Relaxed surfaces of BaSnLiAgS4 (I-4)

Miller indices refer to the conventional cell with roughly a = 6.9 Å, c = 8.3 Å. A slab's termination, or an adsorbate's site, needn't be the most stable one. Unless it was free, the lattice is the bulk crystal's, which may come from another functional.

A (001) slab (6 Ag, 6 Ba, 6 Li, 24 S and 6 Sn atoms), relaxed in r2SCAN with the first 20 atoms held:
48
Lattice="6.8702 0 0 0 13.7404 0 0 0 28.2559" pbc="T T F"
Ag 3.435 0 12.052
Li 0 3.435 12.052
Ag 3.435 6.87 12.052
Li 0 10.305 12.052
S 2.009 2.101 12.736
S 4.861 4.769 12.736
S 2.009 8.971 12.736
S 4.861 11.639 12.736
Ba 0 0 14.128
Sn 3.435 3.435 14.128
Ba 0 6.87 14.128
Sn 3.435 10.305 14.128
S 4.769 2.009 15.52
S 2.101 4.861 15.52
S 4.769 8.879 15.52
S 2.101 11.731 15.52
Li 3.435 0 16.204
Ag 0 3.435 16.204
Li 3.435 6.87 16.204
Ag 0 10.305 16.204
S 1.301 1.442 8.536
Ag 0.028 3.446 8.577
S 5.539 5.364 8.63
S 1.552 8.161 8.587
S 4.984 12.553 8.615
Li 2.925 13.552 9.202
Sn 6.627 0.02 9.801
Sn 0.116 6.868 9.869
Ba 3.482 10.032 10.004
Ba 3.418 3.601 10.122
S 1.386 12.376 10.989
S 5.499 1.452 11.38
S 1.329 5.451 11.449
S 5.585 8.209 11.364
S 1.411 8.201 16.82
S 5.481 5.606 16.947
S 5.447 12.372 16.907
S 1.389 1.333 17.066
Ba 3.468 10.144 18.073
Ba 3.426 3.607 18.238
Sn 0.091 6.889 18.415
Sn 6.766 13.731 18.387
S 5.655 8.539 19.609
S 1.489 5.505 19.661
S 1.374 12.218 19.656
Ag 3.338 13.581 19.673
S 5.252 1.232 19.771
Li 0.13 10.276 20.208

A (100) slab (4 Ag, 4 Ba, 4 Li, 16 S and 4 Sn atoms), relaxed in r2SCAN:
32
Lattice="6.8702 0 0 0 8.304 0 0 0 28.9573" pbc="T T F"
S 2.011 1.576 7.872
S 4.634 6.712 7.902
Sn 3.321 8.284 9.082
Ba 3.348 4.16 9.323
Ag 0.103 1.565 9.398
Li 6.424 6.751 9.48
S 4.813 1.333 10.528
S 1.829 6.949 10.487
S 5.428 5.534 11.377
S 1.472 2.805 11.494
Ag 3.3 6.105 12.638
Li 3.493 2.128 12.73
Ba 6.869 0.041 12.808
Sn 6.854 4.174 12.767
S 5.462 2.756 14.099
S 1.304 5.612 14.172
S 2.131 1.46 14.785
S 4.844 6.908 14.858
Ba 3.436 4.193 16.149
Sn 3.452 0.022 16.19
Li 6.813 6.28 16.228
Ag 0.135 1.953 16.32
S 1.964 6.957 17.464
S 4.877 1.382 17.581
S 5.493 5.485 18.43
S 1.606 2.797 18.47
Li 3.881 2.599 19.478
Ba 0.087 0.009 19.634
Ag 3.332 5.717 19.56
Sn 0.114 4.132 19.876
S 5.671 2.56 21.055
S 1.425 5.728 21.085

A (101) slab (6 Ag, 6 Ba, 6 Li, 24 S and 6 Sn atoms), relaxed in r2SCAN with the first 22 atoms held:
48
Lattice="6.8702 0 0 0 10.7776 0 0 0 31.6802" pbc="T T F"
S 1.334 3.363 12.533
S 4.769 8.752 12.533
Ba 3.435 1.009 13.193
Ba 0 6.398 13.193
S 4.861 3.986 13.925
S 1.426 9.375 13.925
Li 0 2.609 14.517
Li 3.435 7.998 14.517
S 5.536 0.801 15.629
S 2.101 6.19 15.629
Sn 3.435 4.208 15.84
Sn 0 9.597 15.84
S 2.009 2.285 15.98
S 5.444 7.674 15.98
Ag 3.435 0.419 17.163
Ag 0 5.808 17.163
S 4.769 4.372 17.826
S 1.334 9.761 17.826
Ba 0 2.019 18.487
Ba 3.435 7.407 18.487
S 1.426 4.995 19.218
S 4.861 10.384 19.218
Ba 6.841 0.214 8.33
S 1.274 3.008 8.563
S 4.98 8.584 8.605
Li 6.609 6.977 9.426
Li 3.076 2.022 9.776
S 5.419 5.238 10.448
S 2.106 10.598 10.402
Sn 6.832 3.332 10.53
Sn 3.496 8.576 10.481
S 5.32 1.426 10.636
S 1.891 6.82 10.598
Ag 3.267 4.819 11.705
Ag 0.009 10.057 11.826
Li 3.445 3.691 19.765
Li 6.838 8.994 19.954
S 2.03 1.638 21.042
S 5.468 7.093 21.064
S 5.47 3.297 21.179
Sn 0.074 5.221 21.204
Sn 3.478 10.431 21.194
S 1.993 8.595 21.263
Ag 6.744 0.972 22.034
Ag 3.305 6.475 22.078
S 1.53 5.128 23.125
S 4.817 10.755 23.171
Ba 3.543 2.834 23.404

A (211) slab (4 Ag, 4 Ba, 4 Li, 16 S and 4 Sn atoms), relaxed in r2SCAN with the first 13 atoms held:
32
Lattice="6.3905 0 0 1.7022 10.6423 0 0 0 26.6436" pbc="T T F"
Ba 5.395 10.052 11.502
S 1.743 5.448 11.67
S 2.119 9.343 11.939
Ag 3.195 3.326 12.222
S 5.535 2.129 12.3
Sn 2.698 7.243 12.943
S 5.086 7.027 12.98
Li 0.498 0.518 13.663
Ba 6.391 4.435 14.383
S 4.441 10.474 14.552
S 3.114 3.727 14.82
Ag 5.893 8.352 15.104
S 1.842 7.155 15.182
Li 5.502 9.577 8.072
S 5.607 0.282 8.751
Ba 2.863 5 8.894
S 5.922 4.306 8.974
S 4.535 7.762 9.091
Ag 2.657 9.271 9.238
Sn 6.405 2.201 10.041
S 2.414 2.018 10.055
Li 5.873 6.238 10.68
S 6.05 1.389 15.783
Sn 3.67 1.624 15.879
Li 3.288 5.419 16.703
Ba 2.815 9.599 17.261
S 5.636 4.754 17.538
Ag 0.885 2.941 17.635
S 5.935 8.826 17.729
Sn 6.836 6.698 18.031
S 2.828 1.567 18.109
S 2.625 6.644 18.757

A (121) slab (4 Ag, 4 Ba, 4 Li, 16 S and 4 Sn atoms), relaxed in r2SCAN with the first 13 atoms held:
32
Lattice="6.3905 0 0 -1.7022 10.6423 0 0 0 26.7592" pbc="T T F"
Ba 4.688 6.207 11.502
S 2.838 0.243 11.709
S 1.412 6.975 11.823
Li 4.191 2.29 12.222
S 0.041 3.412 12.262
Sn 1.991 9.015 12.943
S 4.379 9.172 13.096
Ag 1.493 5.098 13.663
Ba 0.995 1.181 14.383
S 3.833 5.86 14.59
S 4.109 1.949 14.704
Li -1.205 7.907 15.104
S 1.037 9.029 15.143
Ag 5.233 6.826 8.42
S 0.604 5.242 8.458
Ba 3.871 0.664 8.864
S 0.564 1.333 8.915
S 3.697 8.487 9.08
Li 1.879 7.009 9.438
Sn 1.034 3.418 10.031
S 3.43 3.538 10.233
Ag -1.265 10.011 10.661
Sn 4.649 4.002 15.9
S 0.66 4.173 15.927
Ag 4.292 0.455 16.767
Ba 2.166 6.728 17.236
S 0.377 0.951 17.515
S -1.091 7.523 17.608
Li 1.726 2.919 17.687
Sn -0.147 9.631 17.915
S 3.738 4.057 18.077
S 2.001 9.668 18.775

A (110) slab (6 Ag, 6 Ba, 6 Li, 24 S and 6 Sn atoms), relaxed in r2SCAN:
48
Lattice="8.304 0 0 0 9.7159 0 0 0 30.3739" pbc="T T F"
S 3.021 5.04 8.104
Li 6.334 2.142 8.244
S 6.719 9.633 8.31
Ag 2.18 2.944 8.705
S 5.578 2.976 10.245
Sn 4.168 4.96 10.216
Sn 8.112 9.54 10.219
S 1.411 7.767 10.25
Ba 4.156 9.59 10.385
S 1.206 1.803 10.492
Ba 0.004 4.994 10.463
S 5.633 6.809 10.464
S 2.765 4.766 12.189
S 6.85 9.613 12.278
Ag 6.263 2.408 12.71
Ag 1.958 7.305 12.717
Li 2.11 2.414 12.772
Li 6.183 7.257 12.805
S 2.776 0.072 13.247
S 6.923 4.9 13.262
Sn 4.176 0 15.187
Ba 8.302 0 15.187
S 5.559 1.961 15.216
S 1.433 2.908 15.156
Sn 0.034 4.858 15.187
Ba 4.144 4.858 15.187
S 1.433 6.808 15.218
S 5.559 7.755 15.158
S 6.923 4.816 17.112
S 2.776 9.644 17.127
Li 6.183 2.459 17.568
Li 2.11 7.302 17.602
Ag 1.958 2.411 17.656
Ag 6.263 7.308 17.664
S 6.85 0.103 18.096
S 2.765 4.95 18.185
S 5.633 2.907 19.91
Ba 0.004 4.722 19.911
S 1.206 7.913 19.882
Ba 4.156 0.126 19.989
S 1.411 1.949 20.124
S 5.578 6.74 20.129
Sn 8.112 0.176 20.155
Sn 4.168 4.756 20.158
Ag 2.18 6.772 21.669
S 6.719 0.083 22.064
Li 6.334 7.574 22.13
S 3.021 4.676 22.27

A (323) slab (7 Ag, 7 Ba, 7 Li, 28 S and 7 Sn atoms), relaxed in r2SCAN with the first 22 atoms held:
56
Lattice="10.7776 0 0 1.0093 11.5853 0 0 0 26.3943" pbc="T T F"
S 2.412 10.101 11.164
Ba 9.768 0.637 11.431
S 10.985 6.867 11.419
S 2.026 2.125 11.454
S 4.113 6.625 11.689
Ag 0.59 4.297 11.824
Sn 2.19 7.957 12.216
Li 2.78 0.032 12.609
S 6.792 1.571 12.733
Ba 4.379 3.693 13.001
S 7.415 5.181 13.023
S 5.597 9.923 12.988
S 9.502 9.68 13.259
Ag 5.979 7.353 13.393
Sn 7.579 11.013 13.786
Li 8.169 3.088 14.178
S 1.403 4.627 14.303
S 9.976 1.393 14.558
Ba 9.768 6.748 14.57
S 2.026 8.237 14.593
S 3.104 1.151 14.828
Ag 11.368 10.408 14.963
S 2.263 3.949 7.999
Li 8.67 0.311 8.146
S 0.258 0.516 8.318
S 2.837 7.616 8.281
Ba 10.894 6.031 8.465
Ag 2.081 9.834 8.589
S 4.121 0.435 8.673
Sn 2.206 1.842 9.044
Li 3.759 5.448 9.226
S 7.847 7.004 9.506
S 8.405 10.785 9.721
Ba 5.401 9.073 9.771
S 5.57 3.737 9.94
Ag 6.03 1.252 10.138
S 9.519 3.572 10.119
Sn 7.57 4.893 10.626
Li 9.07 8.67 10.923
Sn 1.217 2.506 15.341
S 6.782 7.587 15.803
Ba 4.483 9.736 16.007
S 4.806 4.201 16.146
Ag 5.366 1.873 16.179
S 7.538 11.298 16.26
S 8.4 4.178 16.361
Li 8.258 9.01 16.891
Li 2.75 4.963 17.008
Sn 6.518 5.556 17.338
Ba 9.078 1.451 17.458
Ag 10.488 4.979 17.549
Sn 1.391 8.352 17.518
S 1.548 10.697 17.456
S 1.149 2.979 17.722
S 10.02 7.436 17.745
S 3.33 7.215 17.997
